Relaxed surfaces of Sc2Pt2O7 (Fd-3m)

Miller indices refer to the conventional cell with roughly a = 9.8 Å. A slab's termination, or an adsorbate's site, needn't be the most stable one. Unless it was free, the lattice is the bulk crystal's, which may come from another functional.

A (111) slab (28 O, 8 Pt and 8 Sc atoms), relaxed in r2SCAN with the first 19 atoms held:
44
Lattice="6.9722 0 0 -3.4861 6.0381 0 0 0 24.8624" pbc="T T F"
O 0.184 2.119 10.598
O 3.302 2.119 10.598
O 1.743 4.819 10.598
Pt 1.743 1.006 11.159
Sc 5.229 1.006 11.159
Pt 0 4.025 11.159
Pt 3.486 4.025 11.159
O -1.743 3.232 11.72
O -3.302 5.932 11.72
O -0.184 5.932 11.72
O 1.743 1.219 13.143
O 0.184 3.919 13.143
O 3.302 3.919 13.143
O 5.229 1.006 13.293
Sc 0 0 14.005
Sc 3.486 0 14.005
Sc -1.743 3.019 14.005
Pt 1.743 3.019 14.005
O -1.743 5.032 14.717
O -1.743 3.169 7.462
O -3.356 5.963 7.462
O -0.13 5.963 7.462
O 1.743 3.019 7.789
Pt -1.743 5.032 8.238
Sc 0.004 2.015 8.316
Sc 3.482 2.015 8.316
Sc 1.743 5.027 8.316
O 5.229 1.006 9.113
O 1.743 0.757 9.202
O -0.216 4.15 9.202
O 3.702 4.15 9.202
O 0.176 2.115 14.856
O 3.31 2.115 14.856
O 1.743 4.828 14.856
O 3.641 0.089 16.292
O 6.817 0.089 16.292
O 5.229 2.84 16.292
Sc -1.743 5.032 16.732
Pt 0.037 2.034 16.866
Pt 3.45 2.034 16.866
Pt 1.743 4.99 16.866
O 1.743 1.241 17.486
O 0.204 3.908 17.486
O 3.283 3.908 17.486

A (110) slab (42 O, 12 Pt and 12 Sc atoms), relaxed in r2SCAN:
66
Lattice="6.9722 0 0 0 9.8602 0 0 0 25.7272" pbc="T T F"
O 0.037 8.753 7.626
O 3.45 8.753 7.626
Pt 1.743 7.544 7.737
O 0.228 6.251 7.824
O 3.258 6.251 7.824
Sc 5.229 7.61 7.935
O 5.229 1.401 9.266
O 1.743 4.074 9.276
Pt 0.046 5.02 9.344
Pt 3.44 5.02 9.344
Sc 3.522 0.07 9.383
Sc 6.936 0.07 9.383
O 5.229 5.969 9.38
O 1.743 1.119 9.464
O 1.743 8.371 9.46
O 5.229 8.627 9.606
O 3.657 3.66 10.846
O 6.802 3.66 10.846
Sc 1.743 2.399 11
Pt 5.229 2.406 11.041
O 0.174 6.091 10.961
O 3.312 6.091 10.961
Pt 1.743 7.32 11.135
Sc 5.229 7.377 11.207
O 3.678 1.207 11.321
O 6.78 1.207 11.321
O 0.21 8.549 11.355
O 3.276 8.549 11.355
O 1.743 0.933 12.864
O 5.229 3.357 12.864
O 1.743 3.636 12.864
Sc 3.515 4.711 12.864
Sc 6.944 4.711 12.864
O 5.229 6.066 12.864
O 1.743 6.342 12.864
O 5.229 8.855 12.864
Pt 0.014 9.826 12.864
Pt 3.472 9.826 12.864
O 3.678 1.207 14.406
O 6.78 1.207 14.406
O 0.21 8.549 14.372
O 3.276 8.549 14.372
Sc 5.229 7.377 14.52
Pt 1.743 7.32 14.592
Sc 1.743 2.399 14.728
Pt 5.229 2.406 14.687
O 0.174 6.091 14.766
O 3.312 6.091 14.766
O 3.657 3.66 14.881
O 6.802 3.66 14.881
O 5.229 8.627 16.121
Sc 3.522 0.07 16.345
Sc 6.936 0.07 16.345
O 1.743 1.119 16.263
O 5.229 5.969 16.348
O 1.743 8.371 16.267
Pt 0.046 5.02 16.383
Pt 3.44 5.02 16.383
O 5.229 1.401 16.462
O 1.743 4.074 16.452
Sc 5.229 7.61 17.792
O 0.228 6.251 17.903
O 3.258 6.251 17.903
Pt 1.743 7.544 17.99
O 0.037 8.753 18.101
O 3.45 8.753 18.101

A (331) slab (70 O, 20 Pt and 20 Sc atoms), relaxed in r2SCAN with the first 42 atoms held:
110
Lattice="6.9722 0 0 3.4861 15.1957 0 0 0 25.8843" pbc="T T F"
O 1.743 1.2 11.023
O 5.229 1.454 10.963
O 3.302 8.84 11.202
O 7.157 8.84 11.202
Sc 0 0 11.305
Sc 3.486 0 11.305
Pt 1.743 7.598 11.305
Sc 5.229 7.598 11.305
O 3.302 6.356 11.409
O 7.157 6.356 11.409
O 5.229 13.742 11.648
O 8.715 13.996 11.588
O 3.671 3.957 11.974
O 6.788 3.957 11.974
O 8.715 11.343 12.214
Sc 1.743 2.799 12.436
Pt 5.229 2.799 12.436
Pt 3.486 10.397 12.436
Pt 6.972 10.397 12.436
O 5.229 9.451 12.659
O 3.671 1.642 12.899
O 6.788 1.642 12.899
O 1.743 7.052 13.225
O 5.229 6.798 13.285
O 3.671 14.438 13.464
O 6.788 14.438 13.464
Sc 3.486 5.598 13.568
Sc 6.972 5.598 13.568
Pt 5.229 13.196 13.568
Sc 8.715 13.196 13.568
O 3.671 11.954 13.671
O 6.788 11.954 13.671
O 5.229 4.145 13.91
O 1.743 4.399 13.85
O 3.302 9.555 14.236
O 7.157 9.555 14.236
O 1.743 1.746 14.476
Pt 3.486 0.8 14.699
Pt 6.972 0.8 14.699
Sc 5.229 8.398 14.699
Pt 8.715 8.398 14.699
O 8.715 15.05 14.921
O 3.454 8.165 7.571
O 7.004 8.165 7.571
O 1.743 0.295 7.67
Pt 3.475 14.555 7.929
Pt 6.983 14.555 7.929
Pt 1.743 7.005 8.01
O 8.715 13.641 8.011
Sc 5.229 7.093 8.101
O 3.256 5.795 8.36
O 7.202 5.795 8.36
O 5.229 10.992 8.615
O 3.692 3.256 8.896
O 6.767 3.256 8.896
O 8.715 10.762 8.876
Sc 3.514 9.672 9.026
Sc 6.945 9.672 9.026
Pt 5.229 2.083 9.095
O 3.63 0.848 9.208
O 6.828 0.848 9.208
Sc 1.743 2.058 9.175
O 8.715 8.247 9.448
O 5.229 8.461 9.493
O 3.654 13.528 9.653
O 6.804 13.528 9.653
O 5.229 5.784 9.912
Pt 3.486 4.836 10.115
Pt 6.972 4.836 10.115
Sc 8.715 12.29 10.129
Pt 5.229 12.376 10.094
O 1.743 3.877 10.35
O 3.69 11.274 10.658
O 6.768 11.274 10.658
O 3.317 7.229 15.159
O 7.142 7.229 15.159
O 5.229 12.698 15.525
O 8.715 12.404 15.56
O 3.665 4.874 15.763
O 6.793 4.874 15.763
O 3.68 2.383 15.894
O 6.779 2.383 15.894
Pt 5.229 3.619 15.886
Sc 1.743 3.629 15.953
O 5.229 10.036 16.024
Sc 3.505 11.382 16.074
Sc 6.954 11.382 16.074
O 8.715 9.766 16.165
O 3.688 15.181 16.475
O 6.771 15.181 16.475
O 5.229 7.413 16.729
Pt 3.444 6.482 16.963
Pt 7.014 6.482 16.963
Sc 8.715 14.041 17.008
Pt 5.229 14.038 17.055
O 1.743 5.57 17.219
O 3.613 12.951 17.484
O 6.845 12.951 17.484
O 1.743 2.704 17.708
O 5.229 3.031 17.808
Sc 5.229 9.267 17.843
Sc 3.509 1.556 17.866
Sc 6.95 1.556 17.866
O 3.41 10.354 17.945
O 7.048 10.354 17.945
Pt 8.715 9.2 18.026
O 5.229 0.434 18.251
O 3.263 7.923 18.251
O 7.195 7.923 18.251
O 1.743 0.228 18.473

A (211) slab (84 O, 24 Pt and 24 Sc atoms), relaxed in r2SCAN with the first 50 atoms held:
132
Lattice="6.9722 0 0 0 17.0785 0 0 0 26.9763" pbc="T T F"
Sc 1.743 0 11.475
Pt 5.229 0 11.475
O 5.229 6.404 11.475
Pt 1.743 8.539 11.475
Sc 5.229 8.539 11.475
O 5.229 10.674 11.475
O 1.743 10.523 11.688
O 1.743 14.793 11.688
O 3.671 3.407 12.375
O 6.788 3.407 12.375
O 3.671 16.216 12.375
O 6.788 16.216 12.375
Sc 0 5.693 12.482
Sc 3.486 5.693 12.482
Pt 0 14.232 12.482
Pt 3.486 14.232 12.482
O 0.184 7.978 12.588
O 3.302 7.978 12.588
O 0.184 12.248 12.588
O 3.302 12.248 12.588
O 5.229 0.862 13.275
O 5.229 13.671 13.275
O 1.743 0.712 13.488
Sc 1.743 2.846 13.488
Pt 5.229 2.846 13.488
O 1.743 4.981 13.488
Pt 1.743 11.386 13.488
Sc 5.229 11.386 13.488
O 5.229 4.831 13.701
O 5.229 9.1 13.701
O 0.184 10.523 14.388
O 3.302 10.523 14.388
O 0.184 14.793 14.388
O 3.302 14.793 14.388
Sc 0 0 14.495
Sc 3.486 0 14.495
Pt 0 8.539 14.495
Pt 3.486 8.539 14.495
O 3.671 2.285 14.601
O 6.788 2.285 14.601
O 3.671 6.555 14.601
O 6.788 6.555 14.601
O 1.743 7.978 15.288
O 1.743 12.248 15.288
Sc 1.743 5.693 15.501
Pt 5.229 5.693 15.501
O 5.229 12.097 15.501
Pt 1.743 14.232 15.501
Sc 5.229 14.232 15.501
O 5.229 16.367 15.501
O 5.229 0.214 7.484
O 1.743 4.751 7.574
O 1.743 8.826 7.643
Sc 1.743 11.002 7.79
Pt 1.743 2.997 7.965
O 3.522 10.459 8.379
O 6.936 10.459 8.379
O 3.532 14.763 8.359
O 6.926 14.763 8.359
O 0.2 2.219 8.518
O 3.286 2.219 8.518
Sc 3.71 16.805 8.548
Sc 6.749 16.805 8.548
O 0.097 6.522 8.551
O 3.389 6.522 8.551
Pt 0.035 8.469 8.562
Pt 3.451 8.469 8.562
O 1.743 12.216 9.342
O 5.229 12.222 9.263
Pt 1.743 5.687 9.372
O 5.229 7.994 9.365
Pt 5.229 14.18 9.448
O 1.743 16.502 9.427
Sc 1.743 14.363 9.467
Sc 5.229 5.687 9.586
O 5.229 3.525 9.766
O 5.229 16.141 9.767
Sc 3.616 11.496 10.313
Sc 6.842 11.496 10.313
O 0.21 4.831 10.353
O 3.276 4.831 10.353
O 0.175 9.108 10.396
O 3.311 9.108 10.396
Pt 3.508 2.834 10.462
Pt 6.951 2.834 10.462
O 3.699 0.861 10.573
O 6.76 0.861 10.573
O 3.676 13.67 10.588
O 6.782 13.67 10.588
O 1.743 2.253 11.247
O 1.743 6.55 11.2
O 1.743 3.433 15.756
O 1.743 16.207 15.768
O 3.673 4.854 16.36
O 6.785 4.854 16.36
O 3.719 9.096 16.4
O 6.739 9.096 16.4
Sc 0.077 11.285 16.484
Sc 3.409 11.285 16.484
Pt 0 2.882 16.565
Pt 3.487 2.882 16.565
O 0.191 13.667 16.598
O 3.295 13.667 16.598
O 0.208 0.9 16.657
O 3.278 0.9 16.657
O 5.229 6.612 17.236
O 1.743 10.518 17.317
O 5.229 2.232 17.359
Sc 5.229 16.951 17.409
O 1.743 6.271 17.522
Sc 1.743 8.496 17.546
Pt 1.743 0.083 17.626
Pt 5.229 8.545 17.602
O 5.229 14.755 17.651
O 5.229 10.559 17.759
Sc 3.602 5.841 18.329
Sc 6.857 5.841 18.329
O 0.107 16.257 18.415
O 3.379 16.257 18.415
O 0.085 3.618 18.467
O 3.401 3.618 18.467
Pt 0.089 14.313 18.502
Pt 3.398 14.313 18.502
O 3.541 7.913 18.633
O 6.917 7.913 18.633
O 0.011 12.296 18.645
O 3.476 12.296 18.645
O 1.743 1.207 19.089
Sc 5.229 3.337 19.199
Pt 5.229 11.959 19.161
O 1.743 14.126 19.445
O 5.229 5.248 19.497
